Relaxed structures from a DFT study of interstitial H in amorphous InGaZnO4 of low density (5.53 g/cm³)

They can include metastable forms and reference structures, such as a clean host or a free molecule. Learned potentials proposed many of the starting structures, and made any amorphous part.

A periodic cell (Ga24HIn24O96Zn24, charge +1), relaxed in r2SCAN:
169
Lattice="13.2654 0 0 0 13.2654 0 0 0 13.2654" pbc="T T T"
In 7.643 1.774 0.073
O 2.945 5.66 0.087
O 11.403 3.038 0.202
Ga 2.835 1.708 0.293
Zn 10.464 9.543 0.644
Zn 13.154 2.248 0.75
O 6.742 8.666 0.823
O 5.561 4.168 0.888
O 6.332 0.436 1.093
O 3.654 8.641 1.063
O 8.781 10.725 1.056
Zn 10.01 5.92 1.231
O 1.952 0.389 1.317
O 8.019 5.668 1.279
O 4.207 11.956 1.273
In 10.061 12.439 1.301
In 5.151 10 1.423
Ga 2.356 11.822 1.381
Zn 3.759 4.658 1.572
O 3.195 2.832 1.689
O 9.418 7.787 1.719
Zn 10.265 3.035 1.848
Ga 7.57 7.374 1.784
O 12.164 12.49 1.817
O 8.174 2.727 1.9
Ga 7.096 4.231 1.882
O 11.297 9.747 2.358
Ga 5.433 13.01 2.535
O 10.277 1.241 2.553
O 10.749 4.739 2.58
O 0.181 2.145 2.682
Zn 3.378 7.756 2.701
O 1.452 11.02 2.757
Zn 8.117 10.726 2.895
O 4.005 5.947 2.971
Zn 12.721 10.876 2.999
O 6.199 11.184 3
In 2.325 1.598 3.095
Ga 10.229 8.53 3.177
O 9.2 12.282 3.349
In 12.111 0.694 3.381
O 6.619 7.329 3.381
O 3.957 9.848 3.547
O 3.942 0.322 3.603
In 8.455 1.031 3.694
O 6.663 4.491 3.701
O 6.469 0.54 4.009
Ga 5.508 5.965 3.991
O 11.284 7.333 4.087
O 2.131 8.014 4.126
O 8.801 9.295 4.093
Ga 2.073 9.903 4.13
Ga 11.022 5.491 4.191
Zn 0.038 3.181 4.529
O 0.043 9.794 4.638
Ga 5.279 10.6 4.567
O 12.206 12.287 4.627
O 1.913 2.774 4.693
O 8.992 2.714 4.901
Zn 7.377 8.238 4.906
Ga 8.01 4.266 4.963
O 9.333 5.604 4.997
Zn 10.282 12.012 4.994
O 11.926 1.92 5.137
Ga 4.98 0.451 5.159
O 12.479 4.845 5.156
H 9.679 9.819 5.253
In 12.157 8.416 5.628
O 4.848 6.252 5.675
In 2.884 6.997 5.735
O 5.998 9.381 5.708
O 2.167 10.942 5.719
O 10.439 10.212 5.807
O 4.941 11.963 5.808
O 9.427 0.232 5.909
Ga 10.342 1.893 5.983
In 0.143 11.382 6.071
O 4.554 1.868 6.215
In 2.982 3.325 6.359
O 2.038 5.195 6.396
O 0.356 7.273 6.533
O 7.182 4.439 6.56
Ga 0.212 5.46 6.6
O 7.659 7.325 6.623
Ga 9.262 6.465 6.678
O 10.652 7.667 7.014
O 2.937 8.512 7.21
In 3.666 10.803 7.152
Zn 5.866 5.661 7.3
O 1.478 2.414 7.495
O 12.744 9.851 7.52
Zn 8.558 0.411 7.651
O 7.168 1.807 7.716
O 9.812 5.087 7.735
In 6.452 8.774 7.68
O 10.008 2.13 7.793
Ga 5.461 2.435 7.776
O 4.511 4.082 7.805
Zn 0.998 8.626 7.754
In 10.166 9.498 7.814
O 13.085 12.443 7.891
In 8.392 3.529 8.044
O 8.177 9.867 8.053
O 12.983 4.843 8.282
O 2.788 12.315 8.269
In 1.261 0.567 8.396
O 4.863 9.884 8.63
O 5.503 7.095 8.666
Ga 0.704 3.409 8.898
Ga 12.646 11.026 9.048
O 4.807 1.517 9.207
In 3.499 7.937 9.203
In 11.071 5.464 9.304
O 10.846 10.679 9.346
O 7.964 12.815 9.254
O 13.054 1.901 9.532
Zn 11.077 2.111 9.465
O 7.212 4.283 9.475
Zn 3.774 4.684 9.495
O 1.438 8.655 9.591
Zn 7.966 10.848 9.628
Zn 6.298 0.471 9.726
O 2.189 3.439 9.977
Ga 3.236 12.392 10.06
O 2.678 6.196 10.155
O 11.741 7.253 10.228
O 2.124 0.56 10.363
O 10.956 3.783 10.482
O 9.264 6.181 10.534
O 5.035 12.341 10.53
O 10.246 0.838 10.635
Zn 3.696 2.081 10.64
Zn 6.204 7.393 10.581
In 0.554 7.068 10.677
O 6.996 9.236 10.662
In 5.089 10.209 10.822
O 3.007 10.732 10.83
O 0.01 11.038 10.763
Ga 7.985 4.937 10.965
O 4.412 8.22 11.133
Ga 8.749 13.196 11.133
Zn 10.55 10.574 11.23
Zn 0.66 1.501 11.264
O 4.311 3.941 11.33
O 8.703 11.348 11.356
O 0.221 5.188 11.47
Ga 1.433 10.067 11.471
O 7.059 0.641 11.615
Ga 10.386 7.208 11.585
O 6.567 5.96 11.721
In 2.141 4.505 11.845
O 9.824 8.866 12.149
O 7.505 3.578 12.249
Zn 11.777 4.491 12.168
O 1.302 8.366 12.204
Zn 10.876 1.544 12.312
Ga 5.769 4.398 12.344
O 4.032 1.142 12.353
O 12.719 0.817 12.592
In 7.791 9.836 12.631
O 1.438 2.655 12.724
In 3.183 7.562 12.673
In 5.394 12.861 12.66
O 5.849 10.808 12.757
O 10.976 6.108 12.901
O 11.139 11.204 12.927
O 9.332 0.513 13.104
O 1.476 11.173 13.12
In 12.942 12.116 13.072

A periodic cell (Ga24HIn24O96Zn24, charge +1), relaxed in HSE06:
169
Lattice="13.2654 0 0 0 13.2654 0 0 0 13.2654" pbc="T T T"
In 7.637 1.767 0.087
O 2.953 5.667 0.066
O 11.411 3.04 0.219
Ga 2.832 1.706 0.294
Zn 10.466 9.552 0.63
Zn 13.161 2.257 0.751
O 6.758 8.7 0.84
O 5.561 4.188 0.889
O 8.787 10.738 1.046
O 6.306 0.445 1.089
O 3.674 8.627 1.053
Zn 10.01 5.936 1.24
O 1.964 0.391 1.332
O 8.012 5.693 1.266
O 4.198 11.944 1.278
In 10.048 12.444 1.31
In 5.144 10.003 1.418
Ga 2.349 11.825 1.388
Zn 3.757 4.667 1.564
O 3.187 2.836 1.682
O 9.421 7.796 1.734
Ga 7.577 7.393 1.787
O 12.135 12.498 1.824
O 8.174 2.748 1.877
Zn 10.257 3.039 1.862
Ga 7.103 4.247 1.866
O 11.317 9.735 2.337
Ga 5.438 13.01 2.537
O 10.266 1.252 2.595
O 10.744 4.753 2.589
O 0.183 2.12 2.687
Zn 3.368 7.749 2.692
O 1.452 11.01 2.757
Zn 8.116 10.732 2.888
O 4.017 5.951 2.967
Zn 12.722 10.869 3.004
O 6.191 11.186 2.994
In 2.338 1.608 3.091
Ga 10.249 8.54 3.176
O 9.202 12.285 3.348
In 12.101 0.695 3.389
O 6.635 7.335 3.384
O 3.953 9.849 3.539
O 3.956 0.341 3.595
O 6.686 4.513 3.691
In 8.468 1.017 3.751
O 6.48 0.536 4.012
Ga 5.519 5.974 3.979
O 11.294 7.353 4.103
O 2.143 8.011 4.134
O 8.824 9.312 4.083
Ga 2.075 9.895 4.131
Ga 11.045 5.51 4.189
Zn 0.041 3.171 4.517
O 0.039 9.787 4.646
Ga 5.268 10.602 4.557
O 12.22 12.291 4.63
O 1.918 2.754 4.694
O 8.99 2.727 4.911
Zn 7.393 8.263 4.899
Ga 8.03 4.291 4.951
O 9.367 5.608 5.011
Zn 10.291 12.023 4.999
O 11.926 1.916 5.142
O 12.495 4.842 5.142
Ga 4.985 0.454 5.153
H 9.685 9.836 5.243
O 4.846 6.258 5.656
In 2.887 6.983 5.729
In 12.163 8.418 5.654
O 5.999 9.395 5.695
O 2.171 10.918 5.728
O 10.419 10.234 5.819
O 4.925 11.964 5.794
O 9.422 0.253 5.893
Ga 10.345 1.908 5.985
In 0.154 11.373 6.063
O 4.54 1.856 6.217
In 2.974 3.304 6.357
O 2.046 5.18 6.374
O 0.345 7.252 6.531
O 7.229 4.524 6.553
Ga 0.222 5.444 6.592
O 7.699 7.386 6.623
Ga 9.267 6.473 6.683
O 10.64 7.701 7.014
O 2.954 8.471 7.212
In 3.669 10.816 7.154
Zn 5.835 5.659 7.282
O 1.498 2.382 7.502
O 12.789 9.844 7.496
Zn 8.531 0.446 7.642
O 7.169 1.852 7.615
Zn 1.018 8.6 7.744
In 6.427 8.782 7.658
O 10.005 2.147 7.788
Ga 5.457 2.42 7.771
O 4.511 4.067 7.796
O 9.815 5.114 7.761
In 10.092 9.507 7.793
O 13.096 12.421 7.881
In 8.394 3.551 8.013
O 8.127 9.889 8.063
O 12.988 4.811 8.263
O 2.79 12.311 8.272
In 1.253 0.545 8.397
O 4.851 9.892 8.622
O 5.51 7.108 8.654
Ga 0.704 3.382 8.885
Ga 12.643 10.991 9.021
O 4.831 1.521 9.216
In 3.493 7.908 9.203
In 11.081 5.444 9.318
O 10.848 10.635 9.317
O 7.952 12.845 9.256
O 13.058 1.875 9.516
Zn 11.077 2.105 9.467
O 7.243 4.203 9.493
Zn 3.77 4.656 9.5
O 1.443 8.6 9.581
Zn 7.929 10.875 9.633
Zn 6.283 0.456 9.768
O 2.173 3.429 9.982
Ga 3.226 12.378 10.062
O 2.697 6.175 10.155
O 11.743 7.217 10.244
O 2.12 0.547 10.351
O 11.028 3.777 10.491
O 5.019 12.326 10.542
Zn 3.689 2.062 10.641
O 9.27 6.137 10.564
Zn 6.196 7.402 10.582
O 10.227 0.86 10.653
In 0.55 7.074 10.697
O 6.974 9.255 10.686
O -0.001 11.001 10.734
In 5.066 10.2 10.827
O 2.992 10.731 10.845
Ga 7.975 4.91 10.969
O 4.395 8.219 11.127
Ga 8.748 13.2 11.141
Zn 10.551 10.56 11.213
Zn 0.662 1.496 11.258
O 4.299 3.913 11.34
O 8.709 11.353 11.346
O 0.247 5.222 11.519
Ga 1.417 10.084 11.495
O 7.058 0.62 11.643
Ga 10.38 7.197 11.589
O 6.546 5.933 11.684
In 2.147 4.505 11.84
O 9.817 8.86 12.139
Zn 11.794 4.508 12.193
O 1.308 8.378 12.204
Zn 10.877 1.545 12.332
O 7.484 3.563 12.264
Ga 5.758 4.387 12.343
O 4.013 1.112 12.356
O 12.724 0.813 12.592
In 7.786 9.858 12.631
O 1.444 2.652 12.719
In 3.175 7.566 12.669
In 5.383 12.854 12.671
O 5.836 10.811 12.756
O 10.982 6.123 12.914
O 11.138 11.21 12.913
O 9.33 0.519 13.127
O 1.444 11.193 13.13
In 12.917 12.129 13.102

A periodic cell (Ga24HIn24O96Zn24, charge -1), relaxed in r2SCAN:
169
Lattice="13.2654 0 0 0 13.2654 0 0 0 13.2654" pbc="T T T"
In 7.64 1.78 0.116
O 11.392 3.042 0.242
O 2.843 5.631 0.176
Ga 2.853 1.72 0.278
Zn 13.163 2.247 0.732
Zn 10.424 9.536 0.661
O 6.758 8.719 0.834
O 5.558 4.25 0.905
O 3.668 8.552 0.982
O 8.758 10.775 1.021
O 6.304 0.445 1.097
O 1.94 0.422 1.304
O 8.029 5.729 1.291
Zn 10.018 5.978 1.27
O 4.181 11.964 1.254
In 10.065 12.444 1.298
In 5.091 9.975 1.397
Ga 2.335 11.855 1.379
Zn 3.735 4.659 1.586
O 3.243 2.807 1.692
Ga 7.59 7.439 1.798
O 9.444 7.841 1.762
O 12.156 12.557 1.758
O 8.162 2.771 1.915
Zn 10.234 3.06 1.884
Ga 7.106 4.283 1.879
O 11.251 9.838 2.369
Ga 5.413 12.984 2.526
O 10.239 1.272 2.6
O 10.752 4.771 2.592
Zn 3.315 7.735 2.642
O 0.176 2.175 2.666
O 1.436 11.028 2.728
Zn 8.056 10.751 2.842
O 3.981 5.944 2.986
Zn 12.714 10.925 2.988
O 6.142 11.17 2.987
In 2.32 1.598 3.087
Ga 10.198 8.645 3.253
O 9.181 12.278 3.322
In 12.093 0.727 3.365
O 6.594 7.375 3.363
O 3.903 9.833 3.49
O 3.908 0.277 3.576
O 6.673 4.535 3.705
In 8.451 0.989 3.792
O 6.443 0.501 4.017
Ga 5.501 6.005 3.97
O 8.735 9.397 4.048
O 11.254 7.399 4.109
O 2.122 7.995 4.108
Ga 2.003 9.895 4.134
Ga 11.02 5.557 4.191
Zn 0.026 3.213 4.496
Ga 5.222 10.536 4.546
O 12.217 12.313 4.537
O 0.056 9.765 4.581
O 1.904 2.804 4.66
O 8.967 2.733 4.94
Zn 7.386 8.319 4.866
Zn 10.24 11.842 4.93
Ga 8.013 4.311 4.973
O 9.35 5.624 5.017
Ga 4.932 0.347 5.142
O 11.93 1.948 5.133
O 12.473 4.868 5.129
O 4.816 6.254 5.645
In 2.857 6.989 5.728
In 12.099 8.492 5.677
O 5.907 9.324 5.712
O 2.095 10.934 5.722
O 9.431 0.209 5.842
O 4.888 11.88 5.799
O 10.901 10.369 5.935
Ga 10.347 1.878 5.972
In 13.251 11.33 6.067
O 4.435 1.706 6.208
In 2.952 3.291 6.352
O 2.008 5.187 6.401
O 0.294 7.275 6.524
O 7.707 7.432 6.538
O 7.208 4.571 6.576
Ga 0.183 5.468 6.591
Ga 9.252 6.505 6.7
O 10.603 7.734 7.083
In 3.591 10.703 7.147
O 2.897 8.471 7.23
Zn 5.67 5.535 7.255
O 7.163 1.812 7.486
O 1.441 2.388 7.474
Zn 8.533 0.403 7.592
O 12.91 9.855 7.616
Ga 5.426 2.288 7.697
O 4.489 3.9 7.709
O 9.795 5.108 7.75
In 6.56 8.839 7.681
In 10.078 9.658 7.679
O 10.008 2.113 7.779
Zn 0.989 8.537 7.809
O 8.131 10.193 7.909
O 13.01 12.473 7.891
In 8.378 3.52 7.99
O 12.962 4.828 8.269
O 2.776 12.279 8.259
In 1.235 0.538 8.361
O 4.843 9.76 8.607
O 4.827 6.387 8.818
Ga 0.747 3.43 8.884
H 7.029 7.568 8.963
Ga 12.644 11.024 9.057
O 4.835 1.472 9.211
In 11.069 5.466 9.318
In 3.411 7.878 9.271
O 10.852 10.637 9.344
O 7.985 12.912 9.264
O 13.075 1.948 9.545
Zn 11.085 2.133 9.453
Zn 3.978 4.783 9.539
O 7.277 4.035 9.567
Zn 7.965 10.917 9.643
O 1.414 8.607 9.653
Zn 6.311 0.471 9.783
O 2.28 3.588 9.886
Ga 3.244 12.404 10.037
O 2.148 0.602 10.312
O 11.716 7.249 10.276
Zn 6.218 7.339 10.39
O 10.894 3.779 10.492
O 9.261 6.148 10.542
O 5.039 12.331 10.52
O 10.285 0.861 10.647
Zn 3.704 2.135 10.597
O 2.554 6.342 10.663
O 7.037 9.404 10.675
In 5.088 10.197 10.802
O 3.005 10.735 10.805
O 0.026 11.091 10.773
In 0.475 7.098 10.856
Ga 8.008 4.885 10.968
O 4.505 8.204 11.102
Ga 8.777 13.246 11.143
Zn 0.674 1.49 11.249
Zn 10.541 10.552 11.217
O 4.336 3.946 11.351
O 8.749 11.414 11.361
O 0.14 5.128 11.484
Ga 1.435 10.096 11.492
O 6.575 5.955 11.639
Ga 10.337 7.209 11.596
O 7.067 0.65 11.65
In 2.112 4.53 11.84
Zn 11.718 4.483 12.188
O 9.79 8.867 12.159
O 4.027 1.148 12.316
Zn 10.881 1.582 12.32
O 7.523 3.609 12.342
O 1.257 8.449 12.305
Ga 5.789 4.435 12.36
O 12.724 0.837 12.57
In 3.159 7.474 12.568
In 7.769 9.899 12.618
O 1.457 2.652 12.697
In 5.374 12.864 12.661
O 5.802 10.822 12.767
O 10.952 6.126 12.919
O 11.142 11.169 12.92
In 12.92 12.123 13.024
O 9.346 0.549 13.121
O 1.49 11.252 13.091

A periodic cell (Ga24HIn24O96Zn24, charge -1), relaxed in HSE06:
169
Lattice="13.2654 0 0 0 13.2654 0 0 0 13.2654" pbc="T T T"
In 7.635 1.775 0.122
O 2.851 5.64 0.169
Ga 2.85 1.718 0.28
O 11.399 3.042 0.255
Zn 13.167 2.253 0.736
Zn 10.425 9.54 0.651
O 6.768 8.75 0.841
O 5.559 4.258 0.903
O 3.685 8.544 0.969
O 8.763 10.784 1.011
O 6.282 0.455 1.088
O 1.953 0.423 1.319
O 8.015 5.751 1.275
Zn 10.011 5.989 1.276
O 4.175 11.953 1.258
In 10.052 12.444 1.304
In 5.085 9.978 1.385
Ga 2.334 11.859 1.391
Zn 3.737 4.665 1.582
O 3.23 2.811 1.687
Ga 7.589 7.456 1.793
O 9.439 7.849 1.764
O 12.127 12.563 1.768
O 8.165 2.796 1.88
Zn 10.224 3.06 1.892
Ga 7.111 4.299 1.863
O 11.27 9.819 2.357
Ga 5.418 12.983 2.521
O 10.225 1.281 2.642
O 10.736 4.781 2.601
Zn 3.311 7.726 2.628
O 0.174 2.145 2.675
O 1.438 11.02 2.73
Zn 8.056 10.751 2.836
O 3.995 5.947 2.984
Zn 12.715 10.916 2.998
O 6.137 11.172 2.977
In 2.33 1.607 3.084
Ga 10.206 8.646 3.244
O 9.189 12.273 3.325
In 12.078 0.723 3.377
O 6.607 7.376 3.362
O 3.905 9.832 3.485
O 3.923 0.298 3.565
O 6.694 4.551 3.695
In 8.462 0.962 3.84
O 6.454 0.494 4.016
Ga 5.514 6.01 3.963
O 8.747 9.398 4.033
O 11.246 7.405 4.12
O 2.137 7.992 4.111
Ga 2.008 9.887 4.135
Ga 11.029 5.563 4.194
Zn 0.025 3.198 4.49
Ga 5.219 10.54 4.535
O 12.233 12.313 4.543
O 0.06 9.76 4.592
O 1.907 2.783 4.664
Zn 7.397 8.328 4.864
Zn 10.254 11.843 4.939
O 8.955 2.729 4.952
Ga 8.021 4.316 4.972
O 9.371 5.61 5.041
Ga 4.937 0.351 5.132
O 11.925 1.941 5.141
O 12.482 4.861 5.117
O 4.819 6.26 5.631
In 2.868 6.982 5.72
In 12.096 8.495 5.681
O 5.928 9.348 5.703
O 2.102 10.919 5.725
O 9.433 0.215 5.845
O 4.875 11.883 5.782
O 10.904 10.363 5.944
Ga 10.344 1.887 5.976
In 0.002 11.324 6.063
O 4.439 1.705 6.2
In 2.946 3.28 6.348
O 2.013 5.183 6.373
O 0.273 7.263 6.511
O 7.729 7.461 6.545
O 7.215 4.59 6.572
Ga 0.19 5.461 6.579
Ga 9.259 6.516 6.706
O 10.601 7.753 7.082
In 3.594 10.714 7.144
Zn 5.645 5.524 7.244
O 2.913 8.449 7.222
O 7.157 1.834 7.475
O 1.46 2.369 7.481
Zn 8.521 0.432 7.6
O 12.938 9.858 7.6
Ga 5.417 2.283 7.694
O 4.474 3.889 7.698
In 6.562 8.869 7.665
In 10.073 9.662 7.675
O 9.998 2.131 7.776
O 9.785 5.13 7.775
Zn 0.999 8.52 7.779
O 8.139 10.197 7.915
O 13.035 12.458 7.885
In 8.373 3.538 7.977
O 12.968 4.81 8.251
O 2.783 12.279 8.258
In 1.238 0.527 8.361
O 4.842 9.78 8.589
O 4.807 6.374 8.82
Ga 0.743 3.413 8.873
H 6.99 7.598 8.944
Ga 12.658 11.007 9.045
O 4.839 1.478 9.213
In 11.071 5.457 9.326
In 3.399 7.861 9.264
O 10.87 10.614 9.333
O 7.978 12.922 9.27
O 13.079 1.931 9.53
Zn 11.084 2.133 9.458
Zn 3.952 4.777 9.545
O 7.306 4.001 9.575
O 1.413 8.545 9.621
Zn 7.954 10.928 9.645
Zn 6.303 0.473 9.805
O 2.257 3.589 9.896
Ga 3.241 12.398 10.034
O 2.143 0.591 10.303
O 11.72 7.22 10.287
Zn 6.182 7.324 10.382
O 10.958 3.784 10.495
O 5.028 12.326 10.526
Zn 3.697 2.127 10.6
O 9.265 6.119 10.569
O 10.262 0.887 10.663
O 2.563 6.335 10.68
O 7.024 9.434 10.682
In 5.076 10.197 10.796
O 2.996 10.738 10.813
O 0.03 11.072 10.759
In 0.481 7.1 10.861
Ga 7.994 4.875 10.974
O 4.486 8.215 11.085
Ga 8.772 13.247 11.143
Zn 0.672 1.488 11.243
Zn 10.547 10.542 11.211
O 4.321 3.931 11.357
O 8.763 11.419 11.357
O 0.16 5.165 11.544
Ga 1.432 10.123 11.525
O 6.554 5.935 11.62
Ga 10.335 7.202 11.599
O 7.068 0.636 11.668
In 2.11 4.535 11.85
O 9.786 8.863 12.149
Zn 11.729 4.5 12.21
O 4.011 1.126 12.32
Zn 10.881 1.574 12.341
O 7.499 3.594 12.338
O 1.271 8.459 12.288
Ga 5.775 4.422 12.358
O 12.728 0.83 12.571
In 3.155 7.476 12.559
In 7.764 9.92 12.613
O 1.46 2.648 12.695
In 5.368 12.862 12.662
O 5.791 10.828 12.762
O 10.95 6.138 12.93
O 11.15 11.171 12.916
O 9.342 0.552 13.144
O 1.464 11.267 13.11
In 12.902 12.134 13.056

A periodic cell (Ga24HIn24O96Zn24, charge +1), relaxed in r2SCAN:
169
Lattice="13.2654 0 0 0 13.2654 0 0 0 13.2654" pbc="T T T"
In 7.615 1.795 0.037
O 2.967 5.642 0.092
O 11.419 3.038 0.164
Ga 2.833 1.72 0.294
Zn 13.153 2.206 0.73
Zn 10.427 9.538 0.681
O 5.578 4.139 0.884
O 6.748 8.703 0.872
O 8.757 10.776 1.043
O 6.348 0.445 1.114
O 3.66 8.624 1.062
O 1.932 0.407 1.308
O 8.026 5.711 1.284
Zn 10.02 5.981 1.262
O 4.184 11.986 1.25
In 10.085 12.431 1.253
In 5.115 10.016 1.423
Ga 2.325 11.836 1.359
Zn 3.782 4.656 1.587
O 3.192 2.838 1.695
O 12.166 12.523 1.741
Zn 10.333 3.078 1.807
Ga 7.588 7.414 1.825
O 9.436 7.834 1.782
O 8.174 2.751 1.87
Ga 7.103 4.273 1.878
O 11.217 9.863 2.412
O 10.28 1.277 2.477
Ga 5.392 13.022 2.531
O 10.749 4.767 2.586
O 0.152 2.15 2.673
Zn 3.414 7.759 2.719
O 1.457 11.018 2.736
Zn 8.047 10.79 2.85
O 4.091 5.958 2.958
Zn 12.753 10.895 2.959
O 6.143 11.215 2.997
In 2.299 1.601 3.091
Ga 10.186 8.629 3.271
In 12.079 0.687 3.355
In 8.362 1.121 3.418
O 6.69 7.327 3.441
O 9.154 12.362 3.354
O 3.924 9.853 3.526
O 3.917 0.333 3.604
O 6.704 4.465 3.709
O 6.454 0.556 3.99
Ga 5.567 5.967 4.021
O 2.159 7.983 4.132
O 8.767 9.463 4.095
Ga 2.023 9.883 4.142
Ga 11.023 5.525 4.199
O 11.203 7.374 4.151
Zn 0.026 3.192 4.499
O 12.178 12.269 4.527
O 0.067 9.74 4.576
Ga 5.227 10.606 4.564
O 1.897 2.774 4.691
Zn 10.241 11.592 4.735
Zn 7.427 8.349 4.92
O 8.899 2.511 4.968
Ga 8.018 4.173 4.994
O 9.353 5.489 5.046
O 11.897 1.933 5.113
O 12.482 4.852 5.138
Ga 4.968 0.45 5.153
O 4.86 6.208 5.688
In 2.903 6.962 5.73
In 12.127 8.46 5.687
O 5.936 9.37 5.69
O 2.097 10.921 5.734
O 4.899 11.969 5.805
Ga 10.354 1.9 5.999
O 10.909 10.327 5.968
In 13.255 11.307 6.055
O 4.572 1.876 6.207
O 9.851 13.25 6.31
In 2.972 3.302 6.366
O 2.033 5.177 6.408
O 0.328 7.268 6.542
O 7.164 4.4 6.568
Ga 0.206 5.462 6.592
O 7.653 7.341 6.6
Ga 9.251 6.472 6.675
H 10.643 12.92 6.772
O 10.606 7.681 7.069
In 3.601 10.79 7.146
O 2.979 8.447 7.222
Zn 5.865 5.646 7.317
O 1.467 2.38 7.493
O 12.947 9.836 7.616
O 7.198 1.816 7.744
In 6.4 8.777 7.653
In 10.053 9.582 7.689
O 9.996 2.167 7.8
Ga 5.476 2.43 7.769
O 4.511 4.069 7.809
O 9.79 5.101 7.756
Zn 1.071 8.563 7.781
Zn 8.637 0.509 7.882
O 12.925 12.474 7.865
O 8.082 9.942 8.001
In 8.375 3.573 8.088
O 12.971 4.83 8.271
O 2.711 12.286 8.277
In 1.178 0.526 8.376
O 4.827 9.889 8.627
O 5.521 7.091 8.675
Ga 0.707 3.402 8.881
Ga 12.62 11 9.041
O 4.802 1.515 9.192
In 3.519 7.902 9.227
In 11.072 5.511 9.291
O 10.819 10.62 9.323
O 7.921 12.795 9.325
O 13.029 1.914 9.524
Zn 11.076 2.164 9.494
O 7.171 4.34 9.486
Zn 3.786 4.661 9.502
O 1.484 8.612 9.642
Zn 7.946 10.818 9.646
Zn 6.249 0.446 9.752
O 2.182 3.428 9.973
Ga 3.186 12.376 10.058
O 2.707 6.164 10.197
O 2.092 0.559 10.341
O 11.75 7.252 10.272
O 10.923 3.832 10.479
O 9.248 6.213 10.537
O 4.987 12.343 10.54
O 10.17 0.879 10.601
Zn 3.67 2.057 10.62
Zn 6.214 7.399 10.586
In 0.556 7.058 10.713
O 6.986 9.244 10.666
In 5.067 10.212 10.815
O 2.99 10.72 10.835
O 0 11.033 10.761
Ga 7.978 4.973 10.975
Zn 0.659 1.522 11.248
O 4.423 8.218 11.15
Zn 10.53 10.516 11.206
Ga 8.721 13.178 11.165
O 4.313 3.913 11.33
O 8.701 11.33 11.368
O 0.228 5.175 11.481
Ga 1.421 10.033 11.457
O 7.02 0.631 11.632
Ga 10.377 7.211 11.602
O 6.556 5.975 11.747
In 2.154 4.499 11.845
O 7.508 3.594 12.235
Zn 11.777 4.511 12.162
O 1.291 8.354 12.244
O 9.79 8.852 12.184
O 4.02 1.145 12.349
Zn 10.857 1.55 12.282
Ga 5.76 4.401 12.338
O 12.693 0.812 12.54
In 7.77 9.84 12.641
O 1.432 2.652 12.72
In 3.183 7.547 12.678
In 5.366 12.859 12.678
O 5.828 10.807 12.757
O 10.97 6.114 12.919
O 11.128 11.162 12.903
In 12.925 12.099 12.983
O 9.312 0.521 13.083
O 1.466 11.178 13.097
